Relaxed crystal structures

Ag13Zn2 (P-1), relaxed in r2SCAN+rVV10:
{"group": "P-1", "cell": {"a": 6.887, "b": 7.058, "c": 7.088, "alpha": 93.38, "beta": 117.97, "gamma": 117.38}, "sites": [["Ag", "1a", 0, 0, 0], ["Ag", "2i", 0.1529, 0.7361, 0.5534], ["Ag", "2i", 0.1854, 0.1257, 0.7272], ["Ag", "2i", 0.2073, 0.4152, 0.325], ["Ag", "2i", 0.3392, 0.8555, 0.064], ["Ag", "2i", 0.3887, 0.1269, 0.4567], ["Ag", "2i", 0.4684, 0.5959, 0.8161], ["Zn", "2i", 0.0723, 0.3955, 0.8957]]}

Ag13Zn2 (C2/m), relaxed in r2SCAN+rVV10:
{"group": "C2/m", "cell": {"a": 14.7, "b": 4.002, "c": 8.617, "beta": 102.02}, "sites": [["Ag", "2a", 0, 0, 0], ["Ag", "4i", 0.202, 0, 0.0687], ["Ag", "4i", 0.3984, 0, 0.1348], ["Ag", "4i", 0.6023, 0, 0.2014], ["Zn", "4i", 0.7995, 0, 0.2668], ["Ag", "4i", -0.001, 0, 0.3326], ["Ag", "4i", 0.2013, 0, 0.401], ["Ag", "4i", 0.3985, 0, 0.4625]]}

Cu8Ge3 (C2/m), relaxed in r2SCAN+rVV10:
{"group": "C2/m", "cell": {"a": 8.122, "b": 3.654, "c": 9.469, "beta": 103.68}, "sites": [["Cu", "4i", 0.1745, 0, 0.2703], ["Cu", "4i", 0.2761, 0, 0.9112], ["Cu", "4i", 0.365, 0, 0.5466], ["Cu", "4i", 0.4513, 0, 0.1805], ["Ge", "2a", 0, 0, 0], ["Ge", "4i", 0.1026, 0, 0.6455]]}

Cu8Ge3 (R-3c), relaxed in r2SCAN+rVV10:
{"group": "R-3c", "cell": {"a": 7.056, "c": 38.397}, "sites": [["Cu", "36f", 0.3449, 0.027, 0.0174], ["Cu", "36f", 0.0444, 0.6802, 0.0503], ["Cu", "12c", 0, 0, 0.0689], ["Cu", "12c", 0, 0, 0.2173], ["Ge", "6b", 0, 0, 0], ["Ge", "12c", 0, 0, 0.1537], ["Ge", "18e", 0.6874, 0, 0.25]]}

Cu8Zn3 (C2/m), relaxed in r2SCAN+rVV10:
{"group": "C2/m", "cell": {"a": 8.073, "b": 3.611, "c": 9.23, "beta": 105.17}, "sites": [["Cu", "4i", 0.1818, 0, 0.2715], ["Cu", "4i", 0.2733, 0, 0.9106], ["Cu", "4i", 0.3635, 0, 0.5466], ["Cu", "4i", 0.4551, 0, 0.1824], ["Zn", "2a", 0, 0, 0], ["Zn", "4i", 0.0937, 0, 0.6391]]}

Cu8Ge3 (C2/m), relaxed in PBEsol:
{"group": "C2/m", "cell": {"a": 8.137, "b": 3.643, "c": 9.475, "beta": 103.56}, "sites": [["Cu", "4i", 0.1742, 0, 0.2701], ["Cu", "4i", 0.2755, 0, 0.9107], ["Cu", "4i", 0.3646, 0, 0.5462], ["Cu", "4i", 0.4513, 0, 0.1801], ["Ge", "2a", 0, 0, 0], ["Ge", "4i", 0.1025, 0, 0.6456]]}

Au4Sn (C2/m), relaxed in r2SCAN+rVV10:
{"group": "C2/m", "cell": {"a": 9.423, "b": 4.098, "c": 6.629, "beta": 134.44}, "sites": [["Au", "4i", 0.1957, 0, 0.8], ["Au", "4i", 0.3952, 0, 0.5898], ["Sn", "2a", 0, 0, 0]]}

Ag4Sn (I4/m), relaxed in r2SCAN+rVV10:
{"group": "I4/m", "cell": {"a": 6.548, "c": 4.221}, "sites": [["Ag", "8h", 0.1957, 0.3982, 0], ["Sn", "2a", 0, 0, 0]]}

Ag4Sn (P21/m), relaxed in r2SCAN+rVV10:
{"group": "P2_1/m", "cell": {"a": 5.107, "b": 4.775, "c": 7.856, "beta": 109.06}, "sites": [["Sn", "2e", 0.2674, 0.25, 0.2028], ["Ag", "2e", 0.4699, 0.25, 0.6], ["Ag", "2e", 0.6616, 0.25, -0.0008], ["Ag", "2e", 0.8703, 0.25, 0.4022], ["Ag", "2e", 0.0722, 0.25, 0.7942]]}
